Relaxed structures from a DFT study of Al substituting for Co at the coincidence interface of B20 CoSi(001) with O-terminated α-quartz SiO2(0001)

They can include metastable forms and reference structures, such as a clean host or a free molecule. Learned potentials proposed many of the starting structures, and made any amorphous part.

A slab (AlCo80O84Si116, net moment 15.7 μB), relaxed in r2SCAN with the first 53 atoms held:
281
Lattice="8.7644 0 0 -4.3822 17.5288 0 0 0 35.24" pbc="T T F"
Si 1.779 1.91 15.223
Si 1.935 6.838 15.227
Si 5.923 9.866 15.174
Si 1.665 12.05 15.224
Si -2.712 14.77 15.237
Si 5.79 0.029 15.268
Si 5.902 5.007 15.296
O 5.599 11.293 15.894
O 2.257 5.487 15.989
O 2.32 0.68 16.086
O -2.026 13.551 16.119
O 5.605 1.396 16.151
O 0.958 2.953 16.174
O -3.425 15.816 16.23
O 1.158 16.252 16.186
O 5.63 6.295 16.271
O 6.083 8.739 16.335
O 1.351 13.187 16.349
O 1.503 8 16.36
O 1.635 10.843 16.373
O 6.093 3.86 16.478
Si -2.283 12.115 17.011
Si 5.41 2.585 17.376
Si 5.689 7.503 17.513
Co 2.191 9.478 17.699
Si 1.246 11.928 17.727
Si 1.324 3.064 17.773
Si 1.353 16.142 17.834
Si -3.097 16.15 17.826
Co 2.169 0.791 17.932
Co 6.529 5.221 17.875
Co 2.159 5.287 17.875
Si 1.224 7.343 17.906
Co -2.199 9.685 18.043
Co 2.145 14.01 18.05
Co 6.538 0.801 18.093
Co -2.212 14.024 18.121
Si -0.047 0.686 18.599
Si -0.047 5.081 18.567
Si -0.059 9.455 18.641
Si 4.325 13.792 18.649
Co 3.506 2.916 18.703
Si 4.292 5.077 18.677
Si 4.324 9.534 18.676
Co -0.844 11.763 18.687
Si 4.316 0.619 18.761
Co 7.871 2.94 18.836
Co -0.959 7.318 18.767
Co 3.523 7.393 18.766
Si -0.055 13.936 18.759
Co 3.342 11.687 18.855
Co -0.933 16.084 18.909
Co 3.48 16.097 18.883
O 3.845 3.496 6.536
O -0.761 5.772 6.501
O 3.689 8.12 6.609
O -0.446 11.121 6.56
O -0.391 16.175 6.607
O 7.127 1.284 6.724
O 3.47 12.955 6.707
O 6.379 2.269 7.752
O 1.076 4.444 7.752
O 1.137 9.521 7.782
O 2.351 15.029 7.893
O 2.377 5.022 8.036
Si -0.193 5.53 7.993
O 1.036 14.417 8.019
Si 3.522 3.779 8.1
Si 3.522 8.788 8.069
O 2.444 10.083 8.076
Si -0.083 10.648 8.059
Si 3.439 13.761 8.103
Si -0.119 15.637 8.099
Si 7.631 1.364 8.263
O 4.825 14.461 8.54
O 0.279 1.998 8.623
O 4.85 9.466 8.681
O 0.419 6.807 8.762
O -1.329 9.935 8.789
O -1.365 14.912 8.822
O 2.879 2.524 8.901
O 4.744 4.41 8.944
O 7.401 4.904 8.918
O 2.996 7.628 9.07
O 0.454 11.792 9.059
O 0.412 16.814 9.074
O 7.338 0.171 9.295
O 2.973 12.815 9.329
Si 6.133 9.557 9.646
Si -2.732 14.594 9.599
Si 1.498 2.196 9.669
Si 6.107 4.521 9.796
Si 1.607 7.196 9.773
Si 1.654 12.221 10.035
Si 1.65 17.11 10.054
O 6.426 8.145 10.383
O -2.523 13.219 10.429
O 1.635 0.838 10.511
O 6.428 3.102 10.524
O 1.1 8.463 10.641
O 1.171 3.409 10.686
O -3.099 15.752 10.662
O 1.892 5.976 10.792
O 5.814 10.651 10.802
O 2.117 15.765 10.814
O 2.126 10.935 10.897
O 5.867 5.634 10.952
O 5.537 0.686 11.13
O 1.069 13.333 11.066
Si -2.837 12.086 11.516
Si -2.987 17.12 11.492
Si 1.471 4.672 11.628
Si 6.086 7.109 11.56
Si 1.511 9.649 11.631
Si 5.984 2.115 11.729
Si 1.546 14.663 11.84
O 4.738 7.591 12.318
O 4.555 12.424 12.313
O 0.136 10.049 12.374
O 4.407 17.279 12.364
O 4.737 2.75 12.52
O 0.104 4.93 12.457
O -1.693 17.076 12.458
O 2.695 4.413 12.646
O -1.652 12.007 12.636
O 0.278 15.273 12.618
O 7.244 1.901 12.725
O -1.478 7.048 12.661
O 2.623 9.179 12.696
O 2.725 14.29 12.886
Si 8.182 0.795 13.449
Si 3.842 8.399 13.373
Si -0.636 11.011 13.385
Si -0.649 16.324 13.413
Si 3.78 3.596 13.492
Si -0.536 6.006 13.467
Si 3.834 13.281 13.465
O 0.701 1.519 14.086
O 0.283 17.455 14.11
O 0.656 6.79 14.221
O 4.75 9.492 14.163
O 0.44 11.907 14.206
O 4.719 4.653 14.304
O 4.941 14.136 14.267
O -1.429 10.052 14.431
O 3.053 2.634 14.541
O 3.242 7.379 14.459
O 3.067 12.246 14.476
O -1.494 15.451 14.473
O 7.266 0.055 14.584
O 7.303 5.211 14.551
Co 1.252 2.034 20.025
Si 6.475 4.247 20.009
Si 2.146 4.276 20.018
Co 5.618 6.391 20.034
Si 2.136 8.648 20.027
Co 1.224 10.752 19.99
Co 5.62 2.049 20.088
Co 1.253 6.404 20.055
Si 6.478 8.625 20.066
Co 5.627 10.809 20.115
Si -2.284 12.991 20.098
Si 2.11 13.039 20.114
Co -3.166 15.18 20.123
Si -2.278 17.415 20.118
Si 2.131 17.415 20.127
Co 1.24 15.192 20.17
Si 3.475 2.075 20.888
Si 7.874 2.07 20.903
Co 4.371 4.194 20.949
Si -0.895 6.437 20.858
Si 3.489 6.448 20.877
Si -0.913 10.83 20.857
Si 3.489 10.822 20.911
Si 3.49 15.208 20.948
Co 0.021 4.188 20.967
Co 0.006 8.585 20.959
Co 4.384 8.58 20.971
Co 0.009 12.947 21.001
Co 4.364 12.953 21.032
Si -0.912 15.204 20.971
Co 0.009 17.353 21.046
Co 4.377 17.357 21.034
Co 2.175 5.116 22.217
Co 6.558 5.112 22.183
Co -2.208 9.496 22.221
Co 2.173 9.517 22.203
Co 2.164 0.759 22.257
Co 6.569 0.762 22.273
Si 1.306 2.884 22.306
Si 5.662 2.891 22.293
Si 1.306 7.249 22.264
Si 5.687 7.248 22.276
Si 1.3 11.634 22.303
Si 5.702 11.641 22.328
Co -2.212 13.875 22.274
Co 2.195 13.883 22.282
Si -3.088 16.022 22.342
Si 1.296 16.032 22.375
Si -0.077 5.086 23.084
Si 4.305 5.075 23.095
Co -0.945 7.311 23.118
Co 3.443 7.308 23.134
Si 4.324 9.448 23.107
Si -0.086 9.467 23.083
Si -0.066 13.834 23.145
Si -0.073 0.697 23.168
Si 4.269 0.693 23.179
Co 3.434 2.936 23.175
Co 7.787 2.954 23.153
Co -0.929 11.698 23.18
Co 3.429 11.7 23.183
Si 4.33 13.831 23.171
Co -0.965 16.099 23.192
Co 3.422 16.076 23.208
Co 5.595 2.018 24.416
Co 1.246 6.384 24.405
Co 5.625 6.381 24.421
Si 2.142 8.633 24.426
Co 1.251 10.75 24.407
Co 1.236 2.027 24.463
Si 2.116 4.245 24.506
Si 6.496 4.262 24.522
Si 6.518 8.613 24.497
Co 5.63 10.75 24.455
Co 1.284 15.116 24.484
Co -3.141 15.153 24.485
Si -2.234 12.993 24.574
Si 2.147 12.976 24.592
Si -2.287 17.385 24.619
Si 2.099 17.39 24.604
Si -0.917 15.149 25.217
Si 3.465 2.079 25.349
Si 7.868 2.103 25.295
Co -0.02 4.24 25.332
Si -0.883 6.454 25.297
Si 3.512 6.455 25.314
Co -0.02 8.607 25.279
Co 4.361 4.236 25.352
Co 4.395 8.554 25.352
Si 3.521 10.82 25.361
Si -0.841 10.852 25.358
Co 4.415 12.927 25.396
Co -0.002 12.984 25.407
Si 3.549 15.144 25.393
Co 4.303 17.39 25.36
Co -0.038 17.357 25.457
Co 2.171 9.475 26.527
Co 6.466 1.003 26.638
Co 2.168 5.185 26.607
Co 6.54 5.202 26.614
Si 1.3 7.335 26.576
Co -2.129 9.511 26.611
Co 2.136 0.795 26.714
Co -2.234 13.948 26.748
Co 2.228 13.807 26.763
Co 2.196 16.285 26.802
Si 1.24 2.963 26.894
Si 5.654 7.285 26.933
Si 5.781 11.631 26.912
Si 5.61 3.084 27.016
Al 1.276 11.572 26.981
Co 0.206 15.14 27.114
Co -3.93 16.022 27.344
Si -0.132 0.837 27.437
Co 7.821 2.994 27.44
Si -1.645 16.286 27.389
Si 4.356 0.899 27.503
Co 3.417 3.028 27.482
Si 4.291 5.186 27.544
Co -0.836 7.301 27.503
Si 4.487 9.449 27.478
Co 3.563 11.512 27.541
Si -0.099 5.05 27.584
Co 3.36 7.395 27.559
Si -0.02 9.372 27.557
Si 4.413 13.619 27.641
Si -0.44 13.081 27.785
Si 2.842 15.18 28.627
Si 1.411 6.459 28.748
Si 2.522 9.747 28.823

A slab (AlCo80O84Si116, net moment 20.2 μB), relaxed in r2SCAN with the first 53 atoms held:
281
Lattice="8.7644 0 0 -4.3822 17.5288 0 0 0 35.24" pbc="T T F"
Si 1.779 1.91 15.223
Si 1.935 6.838 15.227
Si 5.923 9.866 15.174
Si 1.665 12.05 15.224
Si -2.712 14.77 15.237
Si 5.79 0.029 15.268
Si 5.902 5.007 15.296
O 5.599 11.293 15.894
O 2.257 5.487 15.989
O 2.32 0.68 16.086
O -2.026 13.551 16.119
O 5.605 1.396 16.151
O 0.958 2.953 16.174
O -3.425 15.816 16.23
O 1.158 16.252 16.186
O 5.63 6.295 16.271
O 6.083 8.739 16.335
O 1.351 13.187 16.349
O 1.503 8 16.36
O 1.635 10.843 16.373
O 6.093 3.86 16.478
Si -2.283 12.115 17.011
Si 5.41 2.585 17.376
Si 5.689 7.503 17.513
Co 2.191 9.478 17.699
Si 1.246 11.928 17.727
Si 1.324 3.064 17.773
Si 1.353 16.142 17.834
Si -3.097 16.15 17.826
Co 2.169 0.791 17.932
Co 6.529 5.221 17.875
Co 2.159 5.287 17.875
Si 1.224 7.343 17.906
Co -2.199 9.685 18.043
Co 2.145 14.01 18.05
Co 6.538 0.801 18.093
Co -2.212 14.024 18.121
Si -0.047 0.686 18.599
Si -0.047 5.081 18.567
Si -0.059 9.455 18.641
Si 4.325 13.792 18.649
Co 3.506 2.916 18.703
Si 4.292 5.077 18.677
Si 4.324 9.534 18.676
Co -0.844 11.763 18.687
Si 4.316 0.619 18.761
Co 7.871 2.94 18.836
Co -0.959 7.318 18.767
Co 3.523 7.393 18.766
Si -0.055 13.936 18.759
Co 3.342 11.687 18.855
Co -0.933 16.084 18.909
Co 3.48 16.097 18.883
O 3.843 3.494 6.536
O -0.761 5.774 6.502
O 3.689 8.118 6.609
O -0.446 11.118 6.559
O -0.39 16.171 6.604
O 7.128 1.283 6.724
O 3.471 12.946 6.712
O 6.38 2.268 7.752
O 1.077 4.444 7.751
O 1.139 9.521 7.783
O 2.355 15.03 7.894
O 2.377 5.022 8.036
Si -0.192 5.529 7.993
O 1.039 14.417 8.013
Si 3.522 3.779 8.099
Si 3.523 8.787 8.069
O 2.446 10.083 8.076
Si -0.081 10.648 8.058
Si 3.44 13.76 8.104
Si -0.118 15.635 8.097
Si 7.632 1.363 8.263
O 4.827 14.461 8.538
O 0.281 1.996 8.622
O 4.853 9.463 8.679
O 0.42 6.806 8.763
O -1.327 9.936 8.79
O -1.363 14.911 8.822
O 2.88 2.524 8.903
O 4.745 4.41 8.942
O 7.402 4.903 8.917
O 2.997 7.628 9.071
O 0.455 11.793 9.057
O 0.413 16.813 9.072
O 7.339 0.17 9.295
O 2.975 12.816 9.331
Si 6.135 9.558 9.646
Si -2.731 14.594 9.598
Si 1.498 2.196 9.669
Si 6.107 4.521 9.795
Si 1.608 7.196 9.773
Si 1.654 12.222 10.035
Si 1.65 17.11 10.053
O 6.428 8.147 10.384
O -2.523 13.221 10.43
O 1.636 0.84 10.514
O 6.428 3.103 10.524
O 1.101 8.462 10.641
O 1.17 3.411 10.684
O -3.098 15.754 10.66
O 1.894 5.977 10.793
O 5.813 10.652 10.8
O 2.116 15.766 10.815
O 5.866 5.635 10.95
O 2.125 10.935 10.897
O 5.536 0.687 11.128
O 1.069 13.334 11.066
Si -2.837 12.086 11.516
Si -2.986 17.12 11.492
Si 1.472 4.672 11.627
Si 6.086 7.109 11.56
Si 1.51 9.649 11.631
Si 5.984 2.115 11.728
Si 1.545 14.663 11.841
O 4.737 7.591 12.317
O 4.555 12.424 12.313
O 0.135 10.048 12.374
O 4.407 17.278 12.364
O 4.737 2.749 12.521
O 0.104 4.931 12.456
O -1.693 17.075 12.459
O 2.694 4.411 12.646
O -1.652 12.007 12.635
O 0.277 15.272 12.619
O 7.244 1.9 12.723
O -1.479 7.047 12.662
O 2.623 9.18 12.697
O 2.724 14.289 12.886
Si 8.182 0.794 13.449
Si 3.841 8.399 13.373
Si -0.636 11.011 13.385
Si -0.649 16.324 13.413
Si 3.781 3.596 13.492
Si -0.536 6.006 13.468
Si 3.834 13.281 13.465
O 0.701 1.518 14.086
O 0.283 17.455 14.11
O 0.656 6.79 14.221
O 4.75 9.492 14.163
O 0.441 11.907 14.206
O 4.72 4.654 14.304
O 4.942 14.137 14.267
O -1.429 10.052 14.431
O 3.054 2.634 14.542
O 3.242 7.378 14.458
O 3.067 12.246 14.477
O -1.494 15.451 14.474
O 7.266 0.055 14.584
O 7.304 5.211 14.552
Co 1.251 2.034 20.023
Si 6.476 4.246 20.009
Si 2.148 4.276 20.018
Co 5.621 6.394 20.033
Si 2.136 8.648 20.027
Co 1.223 10.752 19.992
Co 5.622 2.05 20.087
Co 1.256 6.404 20.054
Si 6.482 8.627 20.068
Co 5.627 10.807 20.114
Si -2.284 12.991 20.097
Si 2.106 13.037 20.113
Co -3.168 15.181 20.126
Si -2.281 17.414 20.119
Si 2.13 17.415 20.128
Co 1.237 15.192 20.169
Si 3.476 2.073 20.887
Si 7.873 2.069 20.904
Co 4.375 4.191 20.948
Si -0.891 6.438 20.858
Si 3.492 6.446 20.874
Si -0.913 10.83 20.86
Si 3.49 10.822 20.908
Si 3.487 15.206 20.946
Co 0.024 4.186 20.967
Co 0.009 8.587 20.965
Co 4.385 8.58 20.974
Co 0.003 12.95 20.999
Co 4.364 12.952 21.03
Si -0.916 15.209 20.973
Co 0.008 17.354 21.043
Co 4.373 17.352 21.038
Co 2.179 5.114 22.216
Co 6.567 5.111 22.182
Co -2.211 9.498 22.226
Co 2.18 9.521 22.208
Co 2.165 0.757 22.258
Co 6.566 0.762 22.276
Si 1.31 2.88 22.302
Si 5.665 2.886 22.3
Si 1.311 7.249 22.263
Si 5.696 7.25 22.274
Si 1.286 11.631 22.299
Si 5.703 11.642 22.33
Co -2.226 13.883 22.269
Co 2.194 13.882 22.275
Si -3.093 16.025 22.356
Si 1.288 16.034 22.368
Si -0.071 5.084 23.084
Si 4.313 5.071 23.088
Co -0.938 7.313 23.125
Co 3.453 7.303 23.126
Si 4.332 9.448 23.118
Si -0.092 9.47 23.094
Si -0.097 13.847 23.132
Si -0.078 0.7 23.16
Si 4.277 0.694 23.179
Co 3.44 2.928 23.175
Co 7.79 2.95 23.163
Co -0.935 11.688 23.179
Co 3.426 11.694 23.17
Si 4.331 13.83 23.169
Co -0.968 16.109 23.21
Co 3.401 16.083 23.218
Co 5.602 2.003 24.439
Co 1.247 6.383 24.402
Co 5.638 6.381 24.409
Si 2.157 8.608 24.431
Co 1.276 10.723 24.409
Co 1.237 2.019 24.463
Si 2.123 4.244 24.489
Si 6.515 4.269 24.522
Si 6.526 8.624 24.505
Co 5.636 10.764 24.466
Co 1.251 15.122 24.462
Co -3.158 15.157 24.514
Si -2.234 13.004 24.57
Si 2.125 12.952 24.554
Si -2.285 17.39 24.617
Si 2.087 17.346 24.666
Si 7.877 2.098 25.321
Co -0.007 4.24 25.33
Co 4.382 4.236 25.332
Si -0.869 6.464 25.305
Si 3.528 6.451 25.305
Co 0.001 8.607 25.284
Co 4.403 8.554 25.339
Co -0.026 13.05 25.333
Si -0.957 15.212 25.292
Si 3.469 2.091 25.356
Si 3.512 10.838 25.351
Si -0.794 10.873 25.428
Co 4.409 12.937 25.388
Si 3.457 15.136 25.355
Co 4.315 17.402 25.358
Co -0.044 17.37 25.502
Co 2.248 9.44 26.534
Co 6.507 0.928 26.64
Co 2.175 5.169 26.57
Co 6.566 5.213 26.614
Si 1.309 7.341 26.615
Co -2.175 9.519 26.609
Co 2.13 0.801 26.712
Co 2.23 13.681 26.7
Co 1.143 11.486 26.84
Co -2.196 13.853 26.764
Si 1.256 2.96 26.874
Si 5.658 3.086 26.942
Si 5.671 7.307 26.94
Si 5.721 11.618 26.925
Co 0.446 15.114 27.047
Al -3.368 16.03 27.009
Co 2.936 16.235 27.258
Si -0.152 0.817 27.497
Co 7.844 3.008 27.452
Co 3.441 3.08 27.469
Si 4.32 5.201 27.519
Co 3.414 7.319 27.484
Co -0.83 7.363 27.486
Si 4.376 9.444 27.524
Si -0.043 9.513 27.514
Co 3.484 11.583 27.502
Si 4.429 1.059 27.564
Si -0.07 5.099 27.581
Si -0.227 13.048 27.624
Si 4.332 13.733 27.633
Si -1.046 16.557 27.696
Si 1.592 6.37 28.739
Si 1.987 10.355 28.732
Si 2.052 14.797 28.745

A slab (AlCo80O84Si116, net moment 17.6 μB), relaxed in r2SCAN with the first 53 atoms held:
281
Lattice="8.7644 0 0 -4.3822 17.5288 0 0 0 35.24" pbc="T T F"
Si 1.779 1.91 15.223
Si 1.935 6.838 15.227
Si 5.923 9.866 15.174
Si 1.665 12.05 15.224
Si -2.712 14.77 15.237
Si 5.79 0.029 15.268
Si 5.902 5.007 15.296
O 5.599 11.293 15.894
O 2.257 5.487 15.989
O 2.32 0.68 16.086
O -2.026 13.551 16.119
O 5.605 1.396 16.151
O 0.958 2.953 16.174
O -3.425 15.816 16.23
O 1.158 16.252 16.186
O 5.63 6.295 16.271
O 6.083 8.739 16.335
O 1.351 13.187 16.349
O 1.503 8 16.36
O 1.635 10.843 16.373
O 6.093 3.86 16.478
Si -2.283 12.115 17.011
Si 5.41 2.585 17.376
Si 5.689 7.503 17.513
Co 2.191 9.478 17.699
Si 1.246 11.928 17.727
Si 1.324 3.064 17.773
Si 1.353 16.142 17.834
Si -3.097 16.15 17.826
Co 2.169 0.791 17.932
Co 6.529 5.221 17.875
Co 2.159 5.287 17.875
Si 1.224 7.343 17.906
Co -2.199 9.685 18.043
Co 2.145 14.01 18.05
Co 6.538 0.801 18.093
Co -2.212 14.024 18.121
Si -0.047 0.686 18.599
Si -0.047 5.081 18.567
Si -0.059 9.455 18.641
Si 4.325 13.792 18.649
Co 3.506 2.916 18.703
Si 4.292 5.077 18.677
Si 4.324 9.534 18.676
Co -0.844 11.763 18.687
Si 4.316 0.619 18.761
Co 7.871 2.94 18.836
Co -0.959 7.318 18.767
Co 3.523 7.393 18.766
Si -0.055 13.936 18.759
Co 3.342 11.687 18.855
Co -0.933 16.084 18.909
Co 3.48 16.097 18.883
O 3.845 3.491 6.538
O -0.764 5.772 6.506
O 3.689 8.128 6.611
O -0.451 11.113 6.558
O -0.419 16.079 6.577
O 7.138 1.269 6.732
O 3.517 12.854 6.784
O 6.393 2.264 7.753
O 1.087 4.451 7.751
O 1.147 9.533 7.791
O 1.082 14.442 7.927
O 2.403 15.056 7.936
O 2.387 5.029 8.036
Si -0.184 5.534 7.994
Si 3.53 3.786 8.101
Si 3.53 8.8 8.072
O 2.454 10.097 8.081
Si -0.075 10.659 8.059
Si 3.465 13.759 8.116
Si -0.101 15.625 8.089
Si 7.647 1.365 8.269
O 4.85 14.474 8.537
O 0.296 2.002 8.617
O 4.864 9.469 8.678
O 0.43 6.814 8.757
O -1.315 9.951 8.806
O -1.337 14.919 8.846
O 2.892 2.534 8.913
O 4.757 4.419 8.936
O 7.415 4.909 8.925
O 0.467 11.817 9.042
O 0.447 16.807 9.047
O 3.003 7.641 9.073
O 7.361 0.179 9.312
O 2.984 12.824 9.346
Si -2.715 14.599 9.606
Si 1.507 2.201 9.672
Si 6.142 9.566 9.651
Si 6.115 4.527 9.797
Si 1.614 7.199 9.772
Si 1.658 12.227 10.037
Si 1.664 17.111 10.05
O 6.434 8.154 10.388
O -2.513 13.223 10.433
O 1.642 0.84 10.51
O 6.43 3.109 10.527
O 1.103 8.458 10.649
O 1.172 3.409 10.692
O -3.09 15.755 10.669
O 1.901 5.974 10.784
O 5.811 10.656 10.806
O 2.122 15.774 10.827
O 2.117 10.936 10.896
O 5.868 5.642 10.951
O 5.531 0.691 11.114
O 1.069 13.341 11.064
Si -2.838 12.091 11.52
Si -2.985 17.126 11.495
Si 1.471 4.677 11.627
Si 6.084 7.117 11.562
Si 1.505 9.65 11.634
Si 5.978 2.116 11.724
Si 1.543 14.669 11.845
O 4.73 7.6 12.309
O 4.55 12.434 12.308
O 0.1 4.944 12.447
O 0.127 10.052 12.369
O 4.405 17.286 12.361
O 4.727 2.751 12.511
O -1.697 17.086 12.467
O -1.659 12.01 12.645
O 0.269 15.276 12.614
O 7.233 1.899 12.726
O 2.688 4.419 12.654
O -1.488 7.055 12.672
O 2.616 9.189 12.705
O 2.716 14.291 12.897
Si 8.179 0.798 13.449
Si 3.838 8.403 13.372
Si -0.639 11.013 13.387
Si -0.651 16.328 13.415
Si 3.778 3.597 13.491
Si -0.539 6.011 13.468
Si 3.831 13.284 13.467
O 0.698 1.522 14.086
O 0.285 17.456 14.109
O 0.655 6.791 14.222
O 4.75 9.493 14.162
O 0.442 11.906 14.204
O 4.722 4.651 14.302
O 4.941 14.138 14.267
O -1.427 10.051 14.434
O 3.054 2.633 14.541
O 3.242 7.379 14.456
O 3.068 12.245 14.478
O -1.494 15.451 14.475
O 7.267 0.054 14.585
O 7.304 5.21 14.552
Co 1.255 2.04 20.025
Si 6.481 4.248 20.014
Si 2.149 4.276 20.021
Co 5.62 6.39 20.041
Si 2.135 8.646 20.027
Co 1.221 10.75 19.989
Co 5.623 2.051 20.085
Co 1.256 6.402 20.059
Si 6.476 8.622 20.068
Co 5.618 10.802 20.111
Si -2.292 12.987 20.09
Si 2.104 13.04 20.112
Co -3.17 15.18 20.118
Si -2.281 17.416 20.11
Si 2.138 17.42 20.133
Co 1.237 15.2 20.167
Si -0.92 10.823 20.848
Si 3.48 2.081 20.885
Si 7.88 2.068 20.908
Si -0.891 6.434 20.864
Si 3.493 6.447 20.881
Si 3.482 10.822 20.908
Co 0.026 4.189 20.973
Co 4.38 4.193 20.958
Co 0.009 8.578 20.96
Co 4.38 8.577 20.977
Co -0.008 12.952 20.985
Co 4.358 12.955 21.023
Si -0.918 15.206 20.972
Si 3.486 15.217 20.953
Co 4.387 17.366 21.018
Co 0.005 17.35 21.052
Co 2.179 0.759 22.249
Co 2.183 5.119 22.223
Co 6.572 5.11 22.193
Co -2.218 9.491 22.223
Co 2.172 9.523 22.213
Co 6.561 0.769 22.278
Si 1.313 2.885 22.312
Si 5.677 2.889 22.306
Si 1.308 7.246 22.276
Si 5.693 7.247 22.288
Si 1.287 11.645 22.282
Si 5.676 11.631 22.31
Co -2.234 13.88 22.255
Co 2.173 13.874 22.264
Si -3.088 16.03 22.334
Si 1.293 16.027 22.38
Si -0.064 5.085 23.099
Si 4.321 5.079 23.102
Co -0.94 7.314 23.145
Co 3.448 7.305 23.143
Si 4.317 9.441 23.116
Si -0.084 9.455 23.074
Co -0.95 11.677 23.131
Si -0.098 13.837 23.136
Si 4.298 13.852 23.144
Si -0.071 0.695 23.162
Si 4.293 0.709 23.168
Co 3.446 2.937 23.172
Co 7.811 2.949 23.171
Co 3.4 11.709 23.178
Co -0.969 16.099 23.209
Co 3.428 16.091 23.211
Co 5.646 2.025 24.45
Co 1.256 6.387 24.424
Co 5.649 6.382 24.437
Co 1.262 10.755 24.392
Co 1.24 2.014 24.468
Si 2.137 4.247 24.503
Si 6.532 4.262 24.534
Si 2.152 8.628 24.45
Si 6.511 8.612 24.533
Co 5.605 10.748 24.451
Si -2.283 12.995 24.476
Co 1.219 15.122 24.483
Co -3.152 15.161 24.46
Si 2.091 12.989 24.62
Si -2.29 17.363 24.615
Si 2.102 17.381 24.597
Si -0.85 10.795 25.236
Si 3.514 2.084 25.33
Si 7.864 2.053 25.328
Co 4.404 4.233 25.347
Si -0.859 6.46 25.329
Si 3.538 6.456 25.324
Co -0.008 8.636 25.309
Si 3.47 10.852 25.332
Co -0.115 12.956 25.321
Co 4.372 12.961 25.326
Co 0.007 4.218 25.351
Co 4.389 8.575 25.378
Si -0.923 15.167 25.376
Si 3.529 15.191 25.359
Co 4.313 17.346 25.383
Co -0.061 17.372 25.372
Co 2.2 5.165 26.599
Co 6.586 5.189 26.636
Si 1.334 7.357 26.601
Co 2.209 9.513 26.554
Co -2.148 9.582 26.649
Co -2.271 13.766 26.631
Co 2.235 0.797 26.667
Co 6.591 0.755 26.718
Co 2.271 13.905 26.714
Si 5.541 11.58 26.795
Si 1.328 2.963 26.867
Si 5.707 2.978 26.92
Co 1.177 11.69 26.925
Al 1.154 16.04 26.865
Si 5.684 7.317 26.955
Co -3.336 15.998 27.152
Si -0.99 12.003 27.43
Si 0.102 0.85 27.466
Si 4.408 0.902 27.532
Co 7.892 2.941 27.459
Co 3.509 3.025 27.457
Si 4.351 5.174 27.524
Co 3.42 7.33 27.509
Co -0.809 7.37 27.509
Co 3.44 11.69 27.501
Si 4.417 13.841 27.527
Co -0.024 14.102 27.541
Si -0.062 5.061 27.593
Si 0.032 9.513 27.561
Si 4.326 9.478 27.568
Si -1.183 16.271 27.655
Si 3.33 16.287 27.701
Si 1.485 6.442 28.742
Si 2.024 10.402 28.761
